Relaxed surfaces of GaSe (P63/mmc)

Miller indices refer to the conventional cell with roughly a = 3.7 Å, c = 16.1 Å. A slab's termination, or an adsorbate's site, needn't be the most stable one. Unless it was free, the lattice is the bulk crystal's, which may come from another functional.

A (0001) slab (4 Ga and 4 Se atoms), relaxed in r2SCAN+rVV10:
8
Lattice="3.7538 0 0 -1.8769 3.2509 0 0 0 26.7454" pbc="T T F"
Se 1.877 1.084 6.97
Ga 0 2.167 8.128
Ga 0 2.167 10.56
Se 1.877 1.084 11.718
Se 0 2.167 15.027
Ga 1.877 1.084 16.186
Ga 1.877 1.084 18.617
Se 0 2.167 19.775

A (10-16) slab (24 Ga and 24 Se atoms), relaxed in r2SCAN+rVV10:
48
Lattice="3.7538 0 0 0 25.3012 0 0 0 26.5728" pbc="T T F"
Se 0 9.434 7.161
Se 1.877 5.878 7.272
Se 1.877 17.321 7.613
Ga 1.877 21.465 7.582
Ga 1.877 8.302 7.982
Ga 0 18.764 8.241
Ga 0 5.352 8.734
Se 0 22.682 8.931
Se 0 2.894 9.094
Se 0 14.723 9.654
Ga 1.877 16.253 9.917
Ga 0 20.53 9.95
Se 1.877 8.361 10.502
Ga 0 6.816 10.645
Ga 1.877 2.852 10.671
Se 1.877 0.396 11.158
Se 1.877 20.258 11.466
Se 1.877 12.173 11.678
Ga 1.877 17.793 11.818
Ga 0 13.704 11.944
Ga 1.877 4.356 12.611
Ga 0 0.309 12.717
Se 0 5.891 12.933
Se 0 23.161 13.195
Se 0 17.656 13.378
Se 0 9.624 13.64
Ga 0 15.206 13.855
Ga 1.877 11.159 13.962
Ga 0 1.811 14.628
Ga 1.877 23.023 14.755
Se 1.877 3.342 14.895
Se 1.877 20.558 15.107
Se 1.877 15.119 15.415
Ga 0 8.699 15.928
Ga 1.877 12.663 15.901
Se 1.877 7.154 16.071
Ga 0 20.286 16.623
Ga 1.877 24.563 16.656
Se 0 0.792 16.919
Se 0 12.621 17.479
Se 0 18.135 17.642
Ga 0 10.163 17.838
Ga 0 22.053 18.332
Ga 1.877 7.213 18.591
Ga 1.877 19.351 18.991
Se 1.877 23.495 18.96
Se 1.877 9.638 19.301
Se 0 6.081 19.412

A (21-32) slab (36 Ga and 36 Se atoms), relaxed in r2SCAN+rVV10:
72
Lattice="9.9317 0 0 -2.8376 16.3011 0 0 0 24.9105" pbc="T T F"
Ga 1.885 3.98 6.594
Se 5.536 12.064 7.094
Se 4.405 3.773 7.6
Se 2.113 9.427 7.563
Se 0.849 1.569 7.88
Ga 7.523 11.882 8.229
Ga 8.673 2.453 8.349
Se 2.092 14.333 8.271
Se 0.827 5.876 8.563
Ga 3.832 10.613 8.609
Ga 8.678 4.839 8.708
Se -1.516 9.73 8.721
Ga 3.86 12.957 8.954
Se 7.098 0.881 9.154
Ga 0.831 10.459 9.292
Ga 5.115 2.284 9.441
Se -1.506 13.771 9.36
Ga 0.828 12.859 9.666
Ga 5.118 4.613 9.814
Se 7.085 6.067 9.953
Se 5.008 9.092 10.105
Ga 1.485 2.168 10.184
Se 3.501 0.798 10.441
Ga 1.473 4.581 10.553
Ga 7.046 10.239 10.774
Se 5.002 13.95 10.86
Ga 7.045 12.663 11.149
Se 3.515 5.776 11.192
Se 1.404 9.062 11.322
Ga 7.781 1.948 11.382
Se 0.004 0.754 11.612
Ga 7.78 4.39 11.761
Ga 3.596 10.049 11.912
Se 1.416 13.607 12.01
Se -0.011 5.475 12.346
Ga 3.602 12.486 12.291
Ga 4.201 1.777 12.619
Se 7.814 8.788 12.565
Se 6.388 0.656 12.9
Ga 4.207 4.214 12.998
Ga 0.024 9.874 13.149
Se -2.132 13.51 13.298
Ga 0.022 12.315 13.528
Se 6.4 5.201 13.589
Se 4.288 8.488 13.718
Ga 0.758 1.6 13.761
Se 2.802 0.313 14.05
Ga 0.758 4.024 14.136
Ga 6.331 9.683 14.357
Se 4.303 13.466 14.47
Ga 6.318 12.096 14.727
Se 2.796 5.171 14.805
Se 0.718 8.196 14.958
Ga 2.685 9.65 15.096
Ga 6.976 1.404 15.245
Ga 2.688 11.979 15.469
Se 9.31 0.493 15.551
Ga 6.973 3.805 15.619
Se 0.706 13.383 15.757
Ga 3.944 1.306 15.956
Se -0.612 4.533 16.189
Ga -0.874 9.424 16.203
Ga 3.972 3.65 16.301
Se 6.976 8.387 16.347
Ga -0.869 11.81 16.562
Se 2.874 16.231 16.64
Ga 0.281 2.382 16.682
Se 6.955 12.695 17.031
Se 5.69 4.836 17.347
Se 3.399 10.49 17.311
Se 2.268 2.2 17.817
Ga 5.918 10.283 18.316

A (10-13) slab (16 Ga and 16 Se atoms), relaxed in r2SCAN+rVV10 with the first 10 atoms held:
32
Lattice="3.7538 0 0 1.8769 18.8362 0 0 0 24.9242" pbc="T T F"
Ga 1.877 17.712 10.542
Ga 3.754 4.811 11.601
Ga 3.754 13.949 12.064
Se 3.754 18.142 12.069
Se 1.877 12.397 12.392
Se 1.877 8.443 12.532
Se 3.754 2.698 12.855
Ga 3.754 6.892 12.86
Ga 3.754 16.029 13.323
Ga 1.877 3.128 14.382
Se 1.877 9.721 5.917
Ga 3.754 8.959 7.077
Se 3.754 6.427 7.259
Ga 1.876 1.913 7.928
Se 3.752 0.308 8.68
Ga 1.877 6.472 8.8
Se 3.754 9.921 9.43
Se 3.754 13.898 9.497
Ga 1.878 15.403 9.819
Se 1.877 4.351 10.087
Ga 1.877 8.514 10.067
Se 1.877 16.489 14.837
Ga 1.877 12.326 14.858
Ga 1.876 5.437 15.105
Se 3.753 6.942 15.427
Se 3.754 10.92 15.495
Ga 1.877 14.368 16.124
Se 1.878 1.696 16.244
Ga 3.755 0.091 16.996
Se 3.753 14.413 17.666
Ga 3.754 11.881 17.847
Se 1.877 11.119 19.008

A (21-33) slab (40 Ga and 40 Se atoms), relaxed in r2SCAN+rVV10 with the first 28 atoms held:
80
Lattice="9.9317 0 0 0.7094 16.531 0 0 0 25.8573" pbc="T T F"
Se 7.803 8.28 10.702
Ga 4.256 3.651 10.904
Ga 9.932 9.318 11.36
Ga 0.709 1.007 11.56
Se 6.385 4.689 11.562
Se 3.547 16.317 11.701
Se 7.803 12.909 11.761
Se 4.256 8.006 11.9
Ga 9.932 11.688 11.902
Ga 0.709 3.377 12.102
Ga 6.385 9.044 12.558
Ga 7.094 0.733 12.757
Se 2.838 4.415 12.759
Se 9.932 16.043 12.898
Se 4.256 12.635 12.959
Se 0.709 7.732 13.098
Ga 6.385 11.414 13.1
Ga 7.094 3.103 13.3
Ga 2.838 8.77 13.756
Ga 3.547 0.459 13.955
Se 9.222 4.141 13.957
Se 6.385 15.769 14.096
Se 0.709 12.361 14.157
Se 7.094 7.458 14.296
Ga 2.838 11.14 14.298
Ga 3.547 2.829 14.497
Ga 9.222 8.496 14.953
Se 5.675 3.867 15.155
Se 2.005 11.655 6.717
Ga 4.763 3.295 6.864
Se 8.475 9.013 6.991
Se 7.294 3 7.826
Ga 4 11.4 7.817
Se 3.713 0.821 7.999
Se 8.48 13.83 8.046
Ga 10.203 10.095 8.119
Se 4.885 9.218 8.168
Ga 1.615 1.693 8.517
Ga 10.25 12.413 8.62
Ga 7.235 9.887 8.842
Ga 1.613 4.057 9.039
Se 3.705 5.081 8.97
Se 4.895 13.194 9.099
Se 0.057 0.066 9.255
Ga 7.241 12.273 9.395
Se 1.436 8.462 9.517
Ga 7.968 1.39 9.573
Ga 8.002 3.67 10.105
Ga 3.473 9.572 10.203
Ga 4.302 1.274 10.356
Se 9.933 5.139 10.402
Se 7.045 16.432 10.532
Se 1.437 13.245 10.623
Ga 3.482 11.952 10.757
Ga 0.065 0.195 15.1
Se 2.819 15.433 15.234
Se 7.144 12.246 15.325
Se 3.546 7.008 15.455
Ga 9.177 10.873 15.501
Ga 10.006 2.576 15.655
Ga 5.477 8.477 15.752
Se 2.111 3.685 16.34
Ga 5.511 10.758 16.285
Ga 6.947 16.405 16.462
Se 3.49 12.081 16.602
Ga 1.934 8.09 16.818
Se 9.294 15.484 16.758
Se 9.774 7.067 16.887
Ga 6.243 2.26 17.015
Ga 3.938 16.265 17.237
Ga 1.932 10.454 17.341
Ga 3.276 2.052 17.738
Se 8.593 2.929 17.69
Se 5.709 14.848 17.812
Se 9.766 11.326 17.858
Ga 9.478 0.747 18.04
Se 6.184 9.147 18.031
Se 5.004 3.135 18.866
Ga 8.716 8.853 18.993
Se 1.542 0.492 19.14

A (11-22) slab (24 Ga and 24 Se atoms), relaxed in r2SCAN+rVV10:
48
Lattice="6.5018 0 0 0 16.5462 0 0 0 24.157" pbc="T T F"
Se 1.124 1.193 6.855
Se 2.127 9.466 6.855
Ga 5.753 2.229 7.693
Ga 4 10.502 7.693
Se 1.147 5.877 7.967
Se 2.104 14.15 7.967
Ga 5.762 4.598 8.255
Ga 3.99 12.871 8.255
Se 4.267 0.682 8.768
Se 5.485 8.955 8.768
Ga 2.127 1.898 8.946
Ga 1.124 10.171 8.946
Ga 2.131 4.282 9.509
Ga 1.12 12.555 9.509
Se 4.26 5.47 9.909
Se 5.493 13.744 9.909
Se 1.05 0.367 10.614
Se 2.2 8.64 10.614
Ga 5.365 1.452 10.891
Ga 4.388 9.725 10.891
Ga 5.36 3.833 11.455
Ga 4.393 12.106 11.455
Se 1.05 4.926 11.679
Se 2.201 13.199 11.679
Se 5.452 8.214 12.478
Se 4.301 16.487 12.478
Ga 2.109 1.033 12.702
Ga 1.142 9.307 12.702
Ga 2.114 3.414 13.266
Ga 1.137 11.687 13.266
Se 4.301 4.499 13.543
Se 5.451 12.772 13.543
Se 2.242 7.669 14.248
Se 1.009 15.942 14.248
Ga 5.382 0.584 14.648
Ga 4.371 8.857 14.648
Ga 5.378 2.969 15.211
Ga 4.375 11.242 15.211
Se 1.016 4.184 15.389
Se 2.235 12.457 15.389
Ga 2.511 0.269 15.902
Ga 0.74 8.542 15.902
Se 5.355 7.262 16.19
Se 4.398 15.536 16.19
Ga 2.502 2.638 16.464
Ga 0.749 10.911 16.464
Se 4.374 3.673 17.303
Se 5.378 11.947 17.303

A (11-27) slab (32 Ga and 32 Se atoms), relaxed in r2SCAN+rVV10:
64
Lattice="6.5018 0 0 3.2509 20.7919 0 0 0 27.8505" pbc="T T F"
Se 1.155 0.074 6.859
Se 2.096 9.881 7.581
Ga 5.778 0.653 8.043
Se 7.535 19.593 8.371
Ga 3.976 10.458 8.765
Se 5.469 8.604 9.096
Ga 5.394 20.617 9.059
Ga 5.778 2.56 9.57
Ga 7.609 9.634 9.779
Se 1.162 3.84 9.865
Se 4.319 18.518 9.901
Ga 3.976 12.363 10.294
Ga 2.143 1.738 10.589
Se 2.185 7.537 10.619
Se 8.595 13.646 10.589
Ga 8.633 19.371 10.612
Ga 4.369 8.392 11.338
Ga 7.61 11.546 11.31
Se 7.553 17.304 11.342
Se 4.283 2.634 11.447
Ga 5.384 0.493 12.147
Se 5.444 6.32 12.061
Ga 5.391 18.222 12.079
Se 5.473 12.444 12.169
Se 1.069 1.381 12.822
Ga 7.611 7.23 12.793
Se 4.309 16.132 12.8
Ga 4.368 10.305 12.871
Se 2.191 5.141 13.524
Se 2.18 11.187 13.543
Ga 8.643 17.038 13.535
Ga 5.395 20.116 13.595
Se 4.31 0.232 14.326
Ga 4.357 6.05 14.256
Ga 7.611 9.128 14.315
Se 7.572 14.978 14.308
Se 5.433 3.992 15.029
Ga 5.384 15.861 14.98
Se 5.444 10.034 15.05
Ga 8.644 18.935 15.057
Ga 1.118 4.881 15.703
Se 4.28 13.721 15.682
Ga 4.362 7.943 15.771
Se 4.309 19.846 15.789
Se 2.219 2.74 16.404
Se 2.2 8.861 16.508
Ga 8.644 14.62 16.541
Ga 5.383 17.774 16.512
Ga 1.12 6.795 17.239
Se 7.568 18.629 17.231
Ga 4.359 3.635 17.262
Se 7.66 12.519 17.261
Ga 5.777 13.803 17.557
Se 5.433 7.648 17.95
Se 5.34 1.534 17.986
Ga 8.646 16.532 18.071
Ga 0.724 2.814 18.281
Ga 4.359 5.549 18.792
Se 4.283 17.562 18.755
Ga 5.776 15.708 19.085
Se 2.218 6.573 19.479
Ga 7.226 4.72 19.807
Se 7.656 16.284 20.27
Se 5.346 5.3 20.991
